Relaxed structures from a DFT study of these cases:
- an In vacancy with added H near the interface of amorphous Al2O3 on bixbyite In2O3(001)
- an In vacancy near the interface of amorphous Al2O3 on bixbyite In2O3(001)

They can include metastable forms and reference structures, such as a clean host or a free molecule. Learned potentials proposed many of the starting structures, and made any amorphous part.

A periodic cell (Al44In47O138, charge -1), relaxed in r2SCAN:
229
Lattice="10.1571 0 0 0 10.1571 0 0 0 26.5713" pbc="T T T"
O 6.494 4.052 0.096
O 1.95 4.506 0.241
O 3.879 9.478 0.329
In 2.669 7.778 0.947
In 7.871 2.704 1.11
In 0.086 4.96 1.082
In 7.603 7.765 1.143
In 0.206 9.844 1.059
In 5.282 0.582 1.246
In 2.703 2.797 1.234
In 5.347 5.446 1.254
O 9.308 1.256 2.066
O 1.203 6.451 2.112
O 6.306 9.108 2.121
O 4.202 4.039 2.208
O 4.006 6.803 2.32
O 9.075 8.678 2.445
O 1.721 9.183 2.389
O 3.657 1.349 2.532
O 8.728 4.149 2.458
O 6.79 6.351 2.508
O 6.495 1.756 2.605
O 1.355 3.654 2.659
In 7.822 0.137 3.326
In 2.656 5.256 3.317
In 0.481 7.774 3.64
In 9.97 2.686 3.686
In 5.515 7.775 3.674
In 4.915 2.692 3.771
In 2.661 0.168 3.992
In 7.783 5.237 4.056
O 3.995 8.739 4.744
O 8.737 1.288 4.843
O 1.351 1.714 4.811
O 6.445 3.69 4.824
O 9.093 6.832 4.754
O 6.784 9.2 4.844
O 3.658 4.151 4.882
O 1.726 6.384 4.851
O 9.197 4.048 5.228
O 6.305 6.449 5.214
O 1.244 9.126 5.187
O 4.096 1.343 5.263
In 0.155 0.503 6.224
In 2.679 2.719 6.233
In 0.145 5.612 6.206
In 2.664 7.792 6.217
In 7.749 7.781 6.215
In 5.227 9.984 6.218
In 7.784 2.734 6.256
In 5.222 4.914 6.254
O 1.257 4.073 7.126
O 6.339 1.386 7.17
O 4.087 6.456 7.182
O 9.181 9.114 7.169
O 8.711 6.339 7.481
O 3.636 9.226 7.534
O 1.71 1.3 7.577
O 9.134 1.717 7.58
O 4.042 3.669 7.634
O 6.786 4.163 7.58
O 1.328 6.846 7.621
O 6.402 8.765 7.62
In 7.761 0.195 8.387
In 2.658 5.254 8.426
In 5.58 2.741 8.784
In 0.473 2.777 8.772
In 4.843 7.807 8.756
In 9.932 7.779 8.773
In 2.649 0.18 9.098
In 7.834 5.263 9.147
O 8.933 3.531 9.668
O 1.823 4.008 9.832
O 6.765 1.279 9.936
O 4.018 1.728 9.902
O 3.603 6.412 9.949
O 6.352 6.833 9.856
O 1.311 8.798 9.869
O 8.709 9.323 9.954
O 9.107 6.552 10.24
O 4.059 9.168 10.326
O 1.21 1.375 10.376
O 6.342 4.063 10.384
In 2.627 2.726 11.217
In 7.871 2.703 11.203
In 7.747 7.78 11.242
In 5.189 0.546 11.289
In 5.206 5.617 11.261
In 2.637 7.831 11.286
In 0.089 10.025 11.298
O 3.948 4.08 12.147
O 6.257 9.123 12.236
O 1.3 6.591 12.372
O 9.123 1.409 12.451
O 6.424 1.885 12.603
O 9.39 4.273 12.609
O 6.888 6.258 12.597
O 4.082 6.88 12.674
O 9.049 8.817 12.659
O 1.647 9.304 12.655
O 3.563 1.381 12.827
O 0.722 3.887 12.853
In 2.615 5.358 13.333
In 7.612 0.134 13.419
In 4.886 2.787 13.797
In 0.38 7.788 13.751
In 5.532 7.73 13.916
In 9.891 2.565 14.111
In 8.012 5.331 14.115
In 2.583 0.068 14.258
O 3.681 4.221 14.744
O 8.953 7.005 14.912
O 6.968 8.964 14.903
O 6.716 3.579 15.038
O 4.158 9.045 14.993
O 1.086 1.356 15.15
O 5.78 1.244 15.165
O 6.15 6.163 15.246
O 8.662 1.104 15.264
O 2.126 6.272 15.277
O 9.271 4.115 15.422
O 1.109 8.871 15.472
Al 7.21 2.007 15.782
Al 7.988 8.069 15.962
Al 4.782 0.134 16.081
Al 0.013 0.112 16.152
Al 6.062 4.755 16.228
O 3.365 1.167 16.32
Al 3.024 4.93 16.252
O 1.574 3.848 16.444
Al 1.653 7.312 16.655
Al 1.927 2.072 16.767
Al 0.044 4.764 16.759
O 9.126 9.042 16.965
O 4.635 4.097 17.061
O 0.107 6.493 17.238
O 7.459 4.872 17.404
O 7.055 7.596 17.374
O 7.265 2.072 17.549
O 0.631 1.062 17.573
O 2.846 6.108 17.642
O 5.588 9.889 17.575
O 1.454 8.5 18.036
Al 7.991 3.463 18.418
O 9.756 3.924 18.353
Al 7.579 6.311 18.415
Al 9.865 8.102 18.385
O 2.463 2.774 18.484
Al 4.186 3.208 18.52
Al 5.85 8.294 18.579
Al 6.505 0.81 18.71
O 4.138 7.998 18.979
Al 0.75 0.682 19.304
O 5.013 1.817 19.37
Al 1.1 3.571 19.368
Al 3.368 6.219 19.38
O 6.198 6.594 19.412
Al 2.594 8.707 19.357
O 8.889 6.935 19.468
O 4.292 4.565 19.633
O 6.803 9.408 19.611
O 9.737 9.51 19.639
O 6.924 3.909 19.722
O 2.457 0.258 19.773
O 7.721 1.448 20.023
O 0.31 2.176 20.189
O 1.89 4.851 20.281
O 2.101 7.307 20.295
Al 5.933 5.308 20.597
Al 8.225 9.826 20.667
Al 3.933 1.014 20.763
Al 6.483 2.564 20.906
O 4.282 6.257 21.21
Al 8.558 6.775 21.267
Al 3.673 4.24 21.4
O 3.097 2.472 21.506
Al 9.26 2.265 21.567
Al 1.66 6.159 21.645
O 5.539 1.218 21.724
O 7.3 5.668 21.738
O 5.434 3.938 21.777
O 7.889 8.364 21.802
O 3.741 9.492 21.767
O 9.155 0.536 22.022
O 10.048 6.109 22.002
O 7.752 2.946 22.098
Al 3.987 7.716 22.192
O 0.146 3.388 22.504
O 2.502 4.673 22.704
Al 1.828 2.853 22.811
O 1.486 0.967 22.924
O 2.394 7.354 22.858
Al 6.929 4.235 23.082
Al 2.931 10.152 23.192
Al 6.939 8.291 23.348
Al 0.002 0.077 23.398
Al 9.947 4.95 23.407
Al 5.73 1.188 23.472
O 5.215 7.742 23.484
O 0.102 8.57 23.941
O 6.9 10.024 23.975
O 4.106 0.924 24.108
O 6.159 2.735 24.152
O 8.421 4.665 24.166
O 6.116 5.396 24.157
O 7.945 7.365 24.43
Al 1.751 7.71 24.542
O 1.665 3.138 24.588
O 0.852 5.869 24.551
O 2.489 9.359 24.649
O 9.494 1.061 24.774
Al 4.826 6.359 24.887
Al 2.329 4.865 25.131
O 4.109 4.588 25.294
Al 7.476 5.784 25.273
Al 7.925 0.363 25.371
O 3.132 6.815 25.436
Al 9.441 7.772 25.39
Al 0.472 2.258 25.573
Al 5.273 3.278 25.571
Al 3.23 0.483 25.743
O 6.015 6.742 26.276
O 0.875 8.076 26.305
O 8.605 9.153 26.292
O 4.223 2.017 26.418
O 1.596 1.175 26.517
O 6.937 1.192 26.5
O 9.585 3.238 26.536
O 8.788 6.345 26.537

A periodic cell (Al44In47O138, charge -1), relaxed in r2SCAN:
229
Lattice="10.1571 0 0 0 10.1571 0 0 0 26.5713" pbc="T T T"
O 6.571 4.036 0.1
O 1.96 4.509 0.171
O 3.875 9.414 0.323
In 2.647 7.722 0.923
In 0.102 4.937 1.035
In 7.884 2.674 1.139
In 7.598 7.719 1.148
In 0.205 9.794 1.071
In 2.715 2.793 1.188
In 5.312 5.403 1.195
In 5.268 0.534 1.256
O 9.312 1.218 2.084
O 1.196 6.414 2.111
O 6.309 9.074 2.127
O 4.209 4.001 2.203
O 3.996 6.766 2.296
O 1.723 9.134 2.397
O 3.653 1.323 2.524
O 8.76 4.13 2.464
O 6.767 6.3 2.495
O 9.073 8.635 2.456
O 6.5 1.716 2.614
O 1.373 3.625 2.626
In 7.83 0.108 3.333
In 2.661 5.226 3.304
In 0.493 7.744 3.646
In 9.992 2.669 3.676
In 5.514 7.733 3.659
In 4.921 2.667 3.759
In 2.669 0.141 3.981
In 7.796 5.215 4.043
O 4.008 8.711 4.739
O 1.367 1.7 4.808
O 6.459 3.665 4.811
O 9.108 6.805 4.772
O 6.793 9.174 4.842
O 8.758 1.266 4.855
O 3.67 4.132 4.877
O 1.743 6.358 4.853
O 9.22 4.029 5.232
O 6.326 6.43 5.215
O 1.258 9.107 5.196
O 4.109 1.319 5.256
In 0.179 0.499 6.231
In 2.702 2.7 6.226
In 7.804 2.708 6.245
In 5.24 4.891 6.239
In 0.17 5.583 6.213
In 2.685 7.775 6.218
In 7.765 7.772 6.209
In 5.244 9.966 6.21
O 6.36 1.366 7.168
O 1.29 4.055 7.15
O 4.114 6.439 7.185
O 9.197 9.117 7.169
O 8.744 6.352 7.506
O 3.657 9.214 7.535
O 1.742 1.281 7.571
O 9.158 1.723 7.616
O 4.071 3.648 7.625
O 6.819 4.142 7.551
O 1.355 6.819 7.628
O 6.426 8.753 7.618
In 7.777 0.187 8.402
In 2.706 5.233 8.434
In 0.544 2.746 8.797
In 5.599 2.723 8.793
In 4.869 7.805 8.755
In 9.97 7.776 8.762
In 2.7 0.19 9.119
In 7.826 5.253 9.111
O 9.023 3.588 9.694
O 6.415 6.839 9.836
O 6.822 1.302 9.934
O 4.047 1.742 9.943
O 1.902 3.986 9.868
O 1.347 8.769 9.865
O 8.736 9.252 9.935
O 3.661 6.395 9.956
O 6.378 4.086 10.314
O 9.128 6.527 10.268
O 4.097 9.156 10.323
O 1.278 1.354 10.36
In 5.221 0.552 11.315
In 7.883 2.775 11.284
In 5.269 5.624 11.282
In 2.667 7.81 11.298
In 7.757 7.797 11.281
In 0.143 10.007 11.296
In 2.652 2.729 11.37
O 4.179 4.066 12.209
O 6.316 9.146 12.216
O 9.236 1.368 12.369
O 1.347 6.514 12.393
O 6.465 1.819 12.598
O 6.822 6.38 12.62
O 9.111 8.784 12.648
O 1.702 9.261 12.649
O 4.077 6.904 12.683
O 8.686 3.999 12.783
O 3.683 1.325 12.852
O 1.636 3.511 13.063
In 7.718 0.175 13.405
In 2.737 5.298 13.402
In 4.98 2.799 13.797
In 0.428 7.749 13.776
In 10.034 2.798 13.9
In 5.527 7.808 13.91
In 7.947 5.323 14.165
In 2.548 0.133 14.262
O 4.12 4.524 14.895
O 8.957 7.01 14.899
O 6.984 9.019 14.863
O 4.154 9.115 15.005
O 1.055 1.432 15.134
O 6.727 3.616 15.05
O 8.678 1.135 15.209
O 5.804 1.324 15.184
O 2.125 6.293 15.282
O 6.226 6.273 15.274
O 9.37 4.164 15.437
O 1.116 8.92 15.447
Al 7.278 2.062 15.771
Al 7.965 8.079 15.917
Al 4.765 0.242 16.057
Al 10.12 0.196 16.098
Al 5.856 4.764 16.095
O 3.345 1.248 16.329
Al 3.103 5.02 16.32
O 1.679 3.927 16.46
Al 1.706 7.396 16.645
Al 1.886 2.127 16.765
Al 0.115 4.814 16.771
O 9.108 9.061 16.911
O 4.612 4.105 17.198
O 7.379 4.907 17.332
O 0.192 6.541 17.267
O 6.998 7.679 17.345
O 7.338 2.111 17.548
O 5.623 10.027 17.521
O 0.585 1.11 17.56
O 3.052 6.292 17.612
O 1.42 8.59 18.004
Al 7.389 6.323 18.344
Al 9.82 8.117 18.324
Al 7.979 3.568 18.363
O 9.771 4.004 18.382
Al 5.839 8.479 18.459
O 2.386 2.808 18.555
Al 4.111 3.224 18.609
Al 6.534 0.894 18.698
O 4.175 8.258 18.973
O 5.89 6.496 19.227
Al 0.705 0.704 19.286
Al 3.818 6.434 19.299
Al 2.555 8.76 19.31
O 4.994 1.837 19.4
O 8.713 6.956 19.399
Al 1.056 3.588 19.483
O 6.809 9.439 19.564
O 9.707 9.502 19.632
O 6.897 3.927 19.701
O 4.174 4.58 19.731
O 2.401 0.282 19.801
O 7.688 1.449 20.052
O 2.185 7.254 20.127
O 0.244 2.17 20.214
O 1.782 4.713 20.646
Al 5.878 5.273 20.596
Al 8.194 9.86 20.659
Al 3.917 1.004 20.776
Al 6.472 2.565 20.905
O 4.369 6.349 21.211
Al 8.469 6.817 21.208
Al 1.533 6.311 21.449
O 3.075 2.424 21.54
Al 3.6 4.218 21.495
Al 9.273 2.276 21.628
O 5.534 1.206 21.739
O 7.228 5.715 21.69
O 5.419 3.923 21.785
O 7.826 8.395 21.789
O 3.719 9.481 21.779
O 9.969 6.171 21.936
O 9.122 0.539 22.045
O 7.756 2.984 22.086
Al 3.979 7.724 22.221
O 0.183 3.386 22.579
O 2.333 7.302 22.755
O 1.452 0.927 22.942
Al 1.869 2.798 22.91
Al 6.881 4.224 23.072
O 2.781 4.467 23.073
Al 2.907 10.142 23.192
Al 10.128 0.044 23.403
Al 9.912 4.978 23.355
Al 6.911 8.296 23.353
Al 5.701 1.175 23.482
O 5.189 7.757 23.531
O 0.081 8.533 23.93
O 6.873 10.015 23.997
O 4.079 0.899 24.123
O 8.386 4.686 24.122
O 6.142 2.723 24.159
O 6.071 5.386 24.15
O 7.92 7.356 24.423
O 0.853 5.828 24.484
Al 1.723 7.635 24.486
O 2.489 9.286 24.62
O 1.69 2.99 24.683
O 9.47 1.011 24.795
Al 4.831 6.385 24.907
Al 2.404 4.769 25.001
Al 7.462 5.765 25.268
O 3.123 6.766 25.344
Al 7.899 0.332 25.392
Al 9.422 7.751 25.385
O 4.2 4.589 25.54
Al 0.455 2.174 25.61
Al 5.326 3.219 25.633
Al 3.212 0.416 25.743
O 6.033 6.744 26.277
O 0.865 8.025 26.29
O 8.59 9.123 26.308
O 4.231 1.957 26.432
O 6.918 1.185 26.51
O 8.788 6.316 26.518
O 1.581 1.084 26.553
O 9.587 3.19 26.551

A periodic cell (Al44In47O138, net moment 1 μB), relaxed in r2SCAN:
229
Lattice="10.1571 0 0 0 10.1571 0 0 0 26.5713" pbc="T T T"
O 6.559 4.01 0.133
O 1.958 4.529 0.19
O 3.876 9.422 0.327
In 2.656 7.722 0.896
In 0.092 4.949 1.006
In 7.885 2.673 1.137
In 7.584 7.721 1.122
In 0.206 9.798 1.054
In 5.272 0.542 1.242
In 2.711 2.804 1.169
In 5.294 5.397 1.165
O 9.317 1.219 2.113
O 1.189 6.409 2.111
O 6.304 9.078 2.124
O 4.199 4.014 2.224
O 3.986 6.768 2.292
O 9.06 8.639 2.447
O 1.719 9.133 2.391
O 3.654 1.331 2.524
O 8.765 4.129 2.479
O 6.754 6.301 2.484
O 6.501 1.719 2.628
O 1.386 3.611 2.644
In 7.824 0.108 3.31
In 2.651 5.227 3.282
In 0.481 7.736 3.607
In 5.497 7.734 3.627
In 4.916 2.669 3.738
In 9.987 2.678 3.664
In 2.659 0.145 3.949
In 7.789 5.228 4.022
O 4.002 8.725 4.729
O 1.35 1.704 4.827
O 6.44 3.681 4.818
O 9.102 6.809 4.752
O 6.778 9.198 4.835
O 8.734 1.272 4.882
O 3.656 4.136 4.906
O 1.732 6.334 4.862
O 6.316 6.443 5.204
O 1.241 9.098 5.167
O 4.107 1.328 5.259
O 9.218 4.022 5.266
In 0.139 0.465 6.17
In 2.72 2.693 6.205
In 7.753 2.705 6.218
In 5.225 4.91 6.217
In 0.152 5.591 6.194
In 2.667 7.792 6.177
In 7.756 7.809 6.162
In 5.233 9.966 6.199
O 6.329 1.375 7.203
O 4.107 6.464 7.154
O 9.167 9.157 7.173
O 1.296 4.041 7.265
O 8.719 6.383 7.444
O 1.735 1.222 7.518
O 3.634 9.218 7.524
O 6.801 4.157 7.566
O 1.326 6.83 7.605
O 6.403 8.748 7.617
O 9.06 1.79 7.701
O 4.03 3.674 7.695
In 7.719 0.161 8.441
In 2.703 5.307 8.369
In 0.542 2.583 8.632
In 5.595 2.732 8.826
In 4.817 7.824 8.758
In 9.945 7.789 8.77
In 7.667 5.454 9.024
In 2.704 0.17 9.119
O 3.599 6.36 9.939
O 6.319 6.874 9.86
O 1.328 8.809 9.856
O 8.726 9.248 9.939
O 6.828 1.354 9.98
O 4.008 1.759 9.966
O 0.334 4.144 10.148
O 1.658 4.402 10.204
O 9.08 6.459 10.18
O 1.259 1.468 10.298
O 6.57 4.103 10.292
O 4.068 9.155 10.327
In 5.264 5.625 11.326
In 2.631 7.804 11.337
In 7.78 7.754 11.311
In 0.121 10.014 11.301
In 5.196 0.507 11.373
In 2.678 2.597 11.515
In 7.743 2.741 11.462
O 4.189 4.008 12.116
O 6.317 9.115 12.213
O 9.184 1.358 12.324
O 1.299 6.524 12.386
O 6.825 6.358 12.619
O 9.116 8.765 12.649
O 1.689 9.315 12.622
O 6.386 1.768 12.685
O 4.064 6.877 12.668
O 8.674 3.991 12.773
O 3.687 1.262 12.892
O 1.604 3.459 13.036
In 7.702 0.113 13.436
In 2.662 5.272 13.359
In 0.418 7.72 13.803
In 4.923 2.78 13.898
In 10.019 2.795 13.919
In 5.506 7.747 13.946
In 7.925 5.313 14.172
In 2.527 0.089 14.314
O 3.955 4.42 14.804
O 8.939 6.997 14.91
O 6.961 8.976 14.883
O 4.144 9.071 15.024
O 1.042 1.429 15.138
O 6.725 3.595 15.092
O 8.668 1.12 15.191
O 5.79 1.296 15.227
O 6.176 6.205 15.288
O 2.116 6.3 15.27
O 9.374 4.177 15.426
O 1.102 8.919 15.44
Al 7.268 2.03 15.787
Al 7.979 8.077 15.939
Al 4.76 0.196 16.082
Al 10.12 0.198 16.108
Al 5.997 4.756 16.226
O 3.33 1.208 16.318
Al 3.106 5.002 16.279
O 1.673 3.921 16.466
Al 1.722 7.368 16.66
Al 1.889 2.125 16.766
Al 0.116 4.81 16.776
O 9.117 9.068 16.923
O 4.632 4.096 17.152
O 0.195 6.538 17.274
O 7.448 4.894 17.382
O 7.033 7.65 17.363
O 5.631 9.993 17.539
O 0.589 1.113 17.566
O 7.354 2.097 17.558
O 3.056 6.263 17.599
O 1.445 8.587 17.993
Al 9.847 8.123 18.334
Al 8.025 3.524 18.41
O 9.8 3.993 18.395
Al 7.452 6.322 18.387
O 2.414 2.803 18.547
Al 5.866 8.444 18.483
Al 4.137 3.225 18.591
Al 6.54 0.876 18.707
O 4.19 8.227 18.972
O 5.939 6.5 19.246
Al 0.726 0.709 19.293
Al 3.806 6.415 19.294
Al 2.577 8.76 19.305
O 5.008 1.834 19.389
O 8.764 6.963 19.428
Al 1.092 3.586 19.488
O 6.829 9.43 19.576
O 9.734 9.507 19.636
O 6.918 3.923 19.712
O 4.204 4.578 19.712
O 2.424 0.281 19.795
O 7.707 1.452 20.045
O 2.188 7.253 20.117
O 0.271 2.174 20.224
Al 5.9 5.274 20.601
O 1.818 4.715 20.65
Al 8.219 9.862 20.661
Al 3.933 1.013 20.77
Al 6.495 2.566 20.913
O 4.369 6.333 21.209
Al 8.495 6.821 21.23
Al 1.55 6.314 21.445
O 3.094 2.43 21.541
Al 3.622 4.228 21.498
Al 9.305 2.282 21.643
O 5.55 1.21 21.736
O 7.251 5.716 21.697
O 5.44 3.925 21.786
O 7.85 8.401 21.797
O 3.737 9.48 21.775
O 9.994 6.169 21.949
O 9.143 0.543 22.046
O 7.781 2.984 22.093
Al 3.997 7.721 22.212
O 0.214 3.389 22.592
O 2.353 7.301 22.751
Al 1.901 2.802 22.924
O 1.472 0.933 22.952
Al 6.905 4.231 23.073
O 2.813 4.463 23.09
Al 2.925 10.14 23.187
Al 6.921 8.304 23.348
Al 10.148 0.046 23.402
Al 9.942 4.98 23.363
Al 5.711 1.18 23.479
O 5.204 7.752 23.524
O 0.104 8.535 23.928
O 6.878 10.019 23.997
O 4.089 0.905 24.123
O 8.415 4.69 24.127
O 6.16 2.721 24.166
O 6.096 5.383 24.157
O 7.939 7.373 24.42
O 0.873 5.838 24.497
Al 1.741 7.635 24.473
O 2.505 9.286 24.618
O 1.707 2.997 24.701
O 9.48 1.01 24.795
Al 4.849 6.377 24.897
Al 2.421 4.777 25.021
Al 7.485 5.787 25.241
O 3.141 6.777 25.349
Al 7.908 0.333 25.385
Al 9.442 7.759 25.379
Al 0.459 2.177 25.605
Al 5.331 3.23 25.626
O 4.213 4.606 25.576
Al 3.217 0.419 25.736
O 6.05 6.752 26.275
O 0.874 8.035 26.298
O 8.603 9.125 26.306
O 4.237 1.963 26.433
O 6.937 1.165 26.529
O 8.798 6.319 26.514
O 1.583 1.086 26.558
O 9.591 3.178 26.566

A periodic cell (Al44In47O138, net moment 1 μB), relaxed in r2SCAN:
229
Lattice="10.1571 0 0 0 10.1571 0 0 0 26.5713" pbc="T T T"
O 6.569 4.01 0.12
O 1.961 4.533 0.191
O 3.876 9.407 0.324
In 2.654 7.71 0.901
In 0.094 4.942 1.006
In 7.887 2.663 1.131
In 7.594 7.708 1.132
In 0.212 9.781 1.063
In 5.277 0.524 1.237
In 2.714 2.793 1.159
In 5.303 5.388 1.165
O 9.32 1.201 2.1
O 1.178 6.407 2.12
O 6.313 9.064 2.128
O 4.209 3.994 2.196
O 3.994 6.757 2.288
O 1.724 9.118 2.403
O 3.66 1.313 2.513
O 8.77 4.12 2.475
O 6.765 6.286 2.499
O 9.069 8.612 2.475
O 6.514 1.697 2.616
O 1.386 3.605 2.625
In 7.836 0.094 3.315
In 2.655 5.216 3.26
In 9.999 2.664 3.648
In 0.494 7.733 3.644
In 5.516 7.716 3.63
In 4.93 2.65 3.717
In 2.679 0.122 3.953
In 7.799 5.202 4.034
O 4.027 8.694 4.734
O 1.376 1.69 4.788
O 6.462 3.643 4.8
O 3.668 4.119 4.848
O 1.756 6.334 4.846
O 9.123 6.789 4.846
O 6.796 9.175 4.843
O 8.767 1.257 4.867
O 4.133 1.3 5.241
O 6.342 6.421 5.228
O 1.269 9.09 5.207
O 9.217 4.02 5.253
In 0.196 0.52 6.191
In 2.733 2.679 6.174
In 7.809 2.665 6.216
In 5.212 4.865 6.171
In 0.199 5.551 6.199
In 2.717 7.744 6.179
In 7.753 7.792 6.187
In 5.247 9.949 6.202
O 1.325 4.03 7.123
O 9.179 9.182 7.132
O 6.385 1.333 7.188
O 4.138 6.41 7.194
O 1.792 1.216 7.524
O 6.809 4.105 7.493
O 3.658 9.184 7.532
O 4.096 3.611 7.596
O 1.373 6.788 7.598
O 6.425 8.729 7.635
O 9.173 1.77 7.706
O 8.758 6.441 7.656
In 7.777 0.16 8.44
In 2.749 5.197 8.443
In 10.061 7.901 8.596
In 0.7 2.656 8.726
In 5.573 2.652 8.783
In 4.834 7.813 8.771
In 7.471 5.391 8.936
In 2.707 0.141 9.129
O 1.949 3.915 9.821
O 4.04 1.697 9.932
O 9.268 3.642 9.94
O 9.4 4.967 9.919
O 6.44 6.912 9.896
O 1.329 8.718 9.866
O 8.725 8.993 9.911
O 6.865 1.299 9.971
O 3.693 6.375 9.961
O 6.396 4.096 10.249
O 1.253 1.283 10.336
O 4.07 9.124 10.347
In 2.647 7.77 11.348
In 0.113 9.97 11.337
In 5.12 0.553 11.391
In 2.618 2.699 11.385
In 7.724 2.756 11.405
In 5.234 5.599 11.36
In 7.597 7.906 11.404
O 4.162 4.016 12.179
O 9.137 1.331 12.337
O 1.253 6.496 12.347
O 6.206 9.18 12.299
O 6.825 6.371 12.6
O 6.349 1.813 12.655
O 4.042 6.865 12.717
O 9.065 8.751 12.653
O 1.665 9.245 12.653
O 8.616 3.994 12.779
O 3.617 1.298 12.866
O 1.556 3.465 13.007
In 2.618 5.248 13.369
In 7.641 0.185 13.48
In 0.415 7.699 13.811
In 4.869 2.79 13.886
In 9.987 2.801 13.902
In 5.435 7.764 14.014
In 7.899 5.31 14.188
In 2.494 0.122 14.292
O 3.926 4.438 14.832
O 8.922 6.996 14.912
O 6.947 8.971 14.882
O 1.015 1.442 15.141
O 6.681 3.603 15.099
O 4.095 9.1 15.053
O 8.641 1.139 15.213
O 5.785 1.286 15.196
O 6.148 6.208 15.282
O 2.066 6.319 15.26
O 9.343 4.175 15.433
O 1.072 8.934 15.444
Al 7.238 2.053 15.798
Al 7.969 8.084 15.942
Al 4.729 0.232 16.088
Al 10.1 0.208 16.114
Al 5.949 4.762 16.226
O 3.32 1.266 16.316
Al 3.069 5.016 16.291
O 1.637 3.94 16.474
Al 1.689 7.391 16.659
Al 1.861 2.146 16.769
Al 0.08 4.822 16.781
O 9.094 9.079 16.93
O 4.6 4.111 17.171
O 0.166 6.551 17.278
O 7.415 4.905 17.379
O 7.005 7.659 17.357
O 5.606 10.011 17.537
O 0.57 1.123 17.57
O 7.317 2.112 17.565
O 3.031 6.287 17.592
O 1.419 8.601 17.999
Al 9.822 8.133 18.341
Al 7.994 3.538 18.411
O 9.768 4.005 18.401
Al 7.422 6.333 18.385
Al 5.841 8.458 18.477
O 2.383 2.815 18.552
Al 4.106 3.231 18.601
Al 6.515 0.886 18.713
O 4.168 8.239 18.968
O 5.908 6.505 19.241
Al 0.706 0.717 19.297
Al 3.79 6.426 19.294
Al 2.555 8.767 19.308
O 4.981 1.839 19.393
O 8.736 6.972 19.427
Al 1.063 3.596 19.493
O 6.807 9.436 19.574
O 9.711 9.515 19.641
O 6.891 3.932 19.714
O 4.175 4.586 19.719
O 2.403 0.288 19.8
O 7.682 1.457 20.046
O 2.17 7.256 20.114
O 0.247 2.182 20.227
Al 5.877 5.283 20.604
O 1.793 4.72 20.657
Al 8.195 9.87 20.664
Al 3.917 1.015 20.775
Al 6.477 2.573 20.916
O 4.356 6.344 21.21
Al 8.477 6.827 21.231
Al 1.532 6.321 21.446
O 3.078 2.433 21.545
Al 3.603 4.23 21.502
O 5.537 1.213 21.738
Al 9.292 2.287 21.652
O 7.232 5.723 21.696
O 5.421 3.931 21.789
O 7.833 8.406 21.798
O 3.723 9.482 21.774
O 9.977 6.175 21.95
O 9.126 0.548 22.05
O 7.768 2.993 22.089
Al 3.986 7.725 22.219
O 0.203 3.39 22.6
O 2.339 7.304 22.75
Al 1.889 2.803 22.931
O 1.459 0.932 22.954
Al 6.892 4.235 23.073
O 2.8 4.466 23.095
Al 2.912 10.14 23.189
Al 10.135 0.044 23.402
Al 9.93 4.983 23.365
Al 6.911 8.301 23.353
Al 5.704 1.177 23.481
O 5.192 7.754 23.529
O 0.095 8.534 23.932
O 6.872 10.016 24
O 4.081 0.9 24.121
O 8.404 4.689 24.126
O 6.152 2.721 24.161
O 6.089 5.387 24.156
O 7.931 7.371 24.424
O 0.861 5.841 24.499
Al 1.733 7.633 24.475
O 2.498 9.281 24.618
O 1.704 2.993 24.707
O 9.474 1.003 24.798
Al 4.842 6.375 24.901
Al 2.418 4.778 25.022
Al 7.476 5.781 25.246
O 3.132 6.769 25.346
Al 7.906 0.322 25.389
Al 9.437 7.752 25.381
Al 0.458 2.166 25.608
Al 5.329 3.225 25.626
O 4.212 4.6 25.575
Al 3.217 0.409 25.737
O 6.048 6.748 26.28
O 0.871 8.03 26.302
O 8.602 9.118 26.317
O 4.239 1.951 26.428
O 6.93 1.161 26.522
O 8.795 6.313 26.516
O 1.583 1.076 26.558
O 9.592 3.172 26.564
